Orthorhombic W3CrB4 from first principles

The starting structure is a guess, made by putting other elements into another crystal's structure, and relaxing or resizing it with learned potentials.

VASP relaxed the cell in r2SCAN, with PBE PAW potentials (B, Cr, W_sv), a 520 eV cutoff, Gaussian smearing of 0.1 eV. That geometry also served for RPA@r2SCAN (VASP). A copy was also relaxed with PBEsol (VASP).

Computing times, on virtual CPUs of a shared Intel Xeon server
Method | k-points | One run
r2SCAN (VASP) | 12×12×4 | not given
r2SCAN (GPAW) | 12×12×4 | 4.6 min on 8 CPUs
PBEsol (VASP) | 12×12×4 | not given
r2SCAN-L (VASP) | 12×12×4 | not given
SCAN (VASP) | 12×12×4 | not given
RPA@r2SCAN (VASP) | n/a | not given
PBEsol+DMFT (w2dynamics) | 12×12×4 | not given
One run is the wall time to compute the 8-atom cell from scratch, at fixed geometry with those k-points, plus any analysis of its bands, orbitals and charges, which differs between methods. The RPA's time for a cell covers about twenty starts of its program, on the primitive cell and several k-meshes, which count as one run. DMFT's k-points and times are for primitive cells, which can have fewer atoms, and one run covers its bands and all the iterations of its loop.

The properties listed below are for a state with no moment on Cr. The RPA's numerical error is about 5 meV per atom in a crystal with a clear gap and 15 in one without, or at times three times that, so it doesn't resolve smaller differences. Its formation energies count from magnetic elements whose own energies can be 0.1 to 0.2 eV per atom off. The density of states is a broadened average over interpolated bands, and can be 20% or more from the value at the Fermi level itself.

The crystal is orthorhombic (Pmm2). Its primitive cell in POSCAR format:
W3CrB4
1.0
3.0543 0 0
0 3.1166 0
0 0 8.3157
B Cr W
4 1 3
Direct
0 0 0.2784
0 0.5 0.7906
0.5 0 0.3983
0.5 0.5 0.9173
0.5 0.5 0.2074
0 0 0.9992
0 0.5 0.4876
0.5 0 0.7022

Formation energy (eV/atom): r2SCAN gives −0.353, PBEsol gives −0.441, RPA@r2SCAN gives −0.384
Volume per atom (Å³): r2SCAN gives 9.89, PBEsol gives 9.81
Density of states at E_F (states/eV per atom): r2SCAN gives 0.50, PBEsol gives 0.56

It has no band gap in r2SCAN, and the states at the Fermi level are mainly W d and Cr d. Dynamical mean-field theory (PBEsol+DMFT in w2dynamics; U = 4.5 eV and J = 0.7 eV on Cr d) describes the paramagnet at 600 K. Such results depend on U and J. The paramagnet is a Fermi liquid. It has a mass enhancement of 1.3 and no large unscreened d moment.

At 0 K, the machine-learned potential PET-OMat-S finds it unstable, with imaginary vibration in a supercell of 32 atoms (down to 60i cm⁻¹).